Relaxed structures: Cu4BiP10

One point defect at a time was put into Cu4BiP10: P vacancy (site 2 of 4); Bi-on-Cu antisite (3-fold site); O interstitial. The perfect cell has 30 atoms. Its lattice was held, and the atoms relaxed.

Cu4BiP10 (R3m), relaxed in r2SCAN:
{"group": "R3m", "cell": {"a": 7.332, "c": 17.766}, "sites": [["Bi", "3a", 0, 0, 0.4428], ["Cu", "3a", 0, 0, 0.9995], ["Cu", "9b", 0.0273, 0.5136, 0.8744], ["P", "3a", 0, 0, 0.8723], ["P", "9b", 0.0061, 0.5031, 0.3736], ["P", "9b", 0.0097, 0.5049, 0.4968], ["P", "9b", 0.171, 0.342, 0.3324]]}

Cu4BiP10 (R3m), relaxed in PBEsol:
{"group": "R3m", "cell": {"a": 7.28, "c": 17.702}, "sites": [["Bi", "3a", 0, 0, 0.4428], ["Cu", "3a", 0, 0, 0.9995], ["Cu", "9b", 0.0233, 0.5116, 0.8743], ["P", "3a", 0, 0, 0.8729], ["P", "9b", 0.0045, 0.5023, 0.3735], ["P", "9b", 0.0083, 0.5042, 0.497], ["P", "9b", 0.1697, 0.3394, 0.3321]]}

A neutral P vacancy (site 2 of 4) in Cu4BiP10 (R3m), 30-atom cell, relaxed in r2SCAN:
29
Lattice="3.6659 6.3494 0 3.6659 -6.3494 0 3.6659 2.1165 -11.844" pbc="T T T"
Cu 10.979 2.127 -11.822
P 5.543 3.182 -11.124
P 7.347 6.307 -11.124
P 9.144 3.186 -10.92
Bi 7.269 0.036 -10.186
P 5.654 3.217 -8.937
P 7.373 6.194 -8.937
P 7.523 4.123 -8.257
Cu 5.3 1.173 -8.153
Cu 7.765 -1.775 -8.084
Cu 9.085 0.512 -8.084
Cu 7.307 4.247 -5.962
P 7.292 -2.029 -5.931
P 9.069 1.049 -5.931
P 5.493 1.062 -5.928
P 5.486 -1.012 -5.206
P 7.285 2.104 -5.206
P 5.442 5.324 -5.189
Bi 3.654 2.123 -3.989
P 5.537 -1.014 -3.022
P 7.312 2.062 -3.022
P 5.408 5.344 -2.994
Cu 5.295 -3.057 -2.218
Cu 3.644 -0.161 -2.249
P 7.297 0.02 -2.243
Cu 5.627 3.274 -2.249
P 3.75 0.171 -0.05
P 5.393 3.016 -0.05
P 1.899 3.137 -0.02

A neutral P vacancy (site 2 of 4) in Cu4BiP10 (R3m), 30-atom cell, relaxed in PBEsol:
29
Lattice="3.64 6.3046 0 3.64 -6.3046 0 3.64 2.1015 -11.8013" pbc="T T T"
Cu 10.876 2.127 -11.77
P 5.48 3.162 -11.084
P 7.282 6.283 -11.084
P 9.064 3.173 -10.829
Bi 7.195 0.049 -10.132
P 5.613 3.186 -8.898
P 7.327 6.156 -8.898
P 7.504 4.073 -8.25
Cu 7.713 -1.745 -8.054
Cu 9.008 0.497 -8.054
Cu 5.328 1.127 -8.148
Cu 7.266 4.211 -5.961
P 7.247 -2.044 -5.913
P 5.448 1.058 -5.928
P 9.034 1.05 -5.913
P 5.445 -1.011 -5.2
P 7.238 2.095 -5.2
P 5.422 5.276 -5.177
Bi 3.625 2.11 -3.955
P 5.487 -1.01 -3.014
P 7.258 2.058 -3.014
P 5.373 5.304 -2.975
Cu 5.281 -3.049 -2.219
Cu 3.618 -0.14 -2.236
P 7.235 0.026 -2.221
Cu 5.57 3.241 -2.236
P 3.715 0.171 -0.047
P 5.349 3.002 -0.047
P 1.863 3.127 -0.025

A neutral Bi-on-Cu antisite (3-fold site) in Cu4BiP10 (R3m), 30-atom cell, relaxed in r2SCAN:
30
Lattice="3.6659 6.3494 0 3.6659 -6.3494 0 3.6659 2.1165 -11.844" pbc="T T T"
P 7.225 2.219 -11.832
Cu 10.909 2.168 -11.838
P 9.022 5.333 -11.832
P 8.958 -0.939 -11.556
P 5.431 3.252 -11.077
P 9.029 3.253 -11.145
P 7.231 6.37 -11.077
Bi 7.236 0.055 -9.629
P 9.057 3.237 -8.955
P 5.494 3.241 -8.905
P 7.272 6.32 -8.905
Cu 7.266 -2.257 -8.174
Cu 5.281 1.184 -8.19
Cu 9.253 1.185 -8.174
P 7.292 4.256 -8.182
P 5.914 0.819 -6.151
P 3.742 4.261 -5.99
P 5.512 7.327 -5.99
Cu 3.703 -2.138 -5.927
P 5.601 -1.139 -5.194
P 7.453 2.068 -5.194
P 5.513 5.283 -5.193
Bi 4.022 1.911 -4.533
P 5.456 -0.917 -3.001
P 7.188 2.083 -3.001
P 5.408 5.343 -3.01
P 7.282 0.028 -2.253
Cu 3.57 -0.018 -2.217
Bi 2.504 2.787 -2.21
Cu 5.466 3.267 -2.217

A neutral Bi-on-Cu antisite (3-fold site) in Cu4BiP10 (R3m), 30-atom cell, relaxed in PBEsol:
30
Lattice="3.64 6.3046 0 3.64 -6.3046 0 3.64 2.1015 -11.8013" pbc="T T T"
P 7.165 2.19 -11.794
Cu 10.826 2.156 -11.799
P 8.966 5.309 -11.794
P 8.852 -0.908 -11.534
P 5.372 3.238 -11.052
P 8.97 3.227 -11.109
P 7.161 6.338 -11.052
Bi 7.141 0.08 -9.601
P 5.434 3.237 -8.88
P 8.989 3.216 -8.921
P 7.194 6.284 -8.88
Cu 7.202 -2.216 -8.134
Cu 5.197 1.203 -8.145
Cu 9.16 1.176 -8.134
P 7.231 4.231 -8.144
P 5.944 0.771 -6.162
P 3.729 4.193 -5.957
P 5.514 7.283 -5.957
Cu 3.68 -2.125 -5.909
P 5.562 -1.16 -5.17
P 7.426 2.068 -5.17
P 5.49 5.236 -5.171
Bi 4.074 1.851 -4.507
P 5.411 -0.922 -2.981
P 7.144 2.08 -2.981
P 5.387 5.296 -2.991
Cu 3.55 0.01 -2.214
P 7.239 0.024 -2.234
Bi 2.502 2.758 -2.199
Cu 5.406 3.225 -2.214

A neutral O interstitial in Cu4BiP10 (R3m), 30-atom cell, relaxed in r2SCAN:
31
Lattice="3.6659 6.3494 0 3.6659 -6.3494 0 3.6659 2.1165 -11.844" pbc="T T T"
Cu 10.973 2.111 -11.799
P 9.055 -1.061 -11.69
P 7.267 2.036 -11.69
P 9.076 3.155 -11.119
P 7.262 6.295 -11.119
P 5.474 3.169 -11.012
Bi 7.123 -0.112 -10.03
P 9.124 3.217 -8.927
P 7.34 6.307 -8.927
P 5.557 3.217 -8.84
Cu 9.082 1.019 -8.341
P 7.363 4.26 -8.166
Cu 7.328 -2.314 -8.071
Cu 5.319 1.166 -8.071
P 9.092 1.025 -6.098
Cu 3.722 -2.075 -5.896
P 7.357 -1.982 -5.9
P 5.621 1.026 -5.9
P 7.399 2.121 -5.178
P 5.529 5.361 -5.178
P 5.56 -1.014 -5.072
Bi 3.614 2.095 -4.312
P 3.889 -4.242 -3.001
P 1.929 -0.847 -3.001
P 5.643 -0.966 -2.875
P 7.445 0.074 -2.212
Cu 5.55 -3.068 -2.1
Cu 2.538 -2.759 -2.138
Cu 3.776 0.004 -2.1
O 3.836 2.223 -1.573
P 4.896 2.835 -0.557

A neutral O interstitial in Cu4BiP10 (R3m), 30-atom cell, relaxed in PBEsol:
31
Lattice="3.64 6.3046 0 3.64 -6.3046 0 3.64 2.1015 -11.8013" pbc="T T T"
Cu 10.897 2.097 -11.755
P 8.977 -1.045 -11.659
P 7.215 2.005 -11.659
P 9.02 3.127 -11.078
P 7.21 6.261 -11.078
P 5.432 3.145 -10.977
Bi 7.01 -0.147 -10.002
P 9.065 3.179 -8.883
P 7.278 6.274 -8.883
P 5.506 3.188 -8.802
Cu 8.978 0.989 -8.32
Cu 7.274 -2.242 -8.055
Cu 5.328 1.129 -8.055
P 7.307 4.228 -8.122
P 9.043 1.026 -6.087
Cu 3.699 -2.059 -5.873
P 7.307 -1.977 -5.883
P 5.574 1.025 -5.883
P 7.352 2.115 -5.163
P 5.501 5.323 -5.163
P 5.514 -1.011 -5.051
Bi 3.587 2.079 -4.27
P 3.879 -4.205 -2.986
P 1.93 -0.83 -2.986
P 5.593 -0.965 -2.854
P 7.393 0.074 -2.19
Cu 5.554 -3.06 -2.097
Cu 2.528 -2.735 -2.131
Cu 3.759 0.049 -2.097
O 3.784 2.194 -1.572
P 4.867 2.819 -0.552
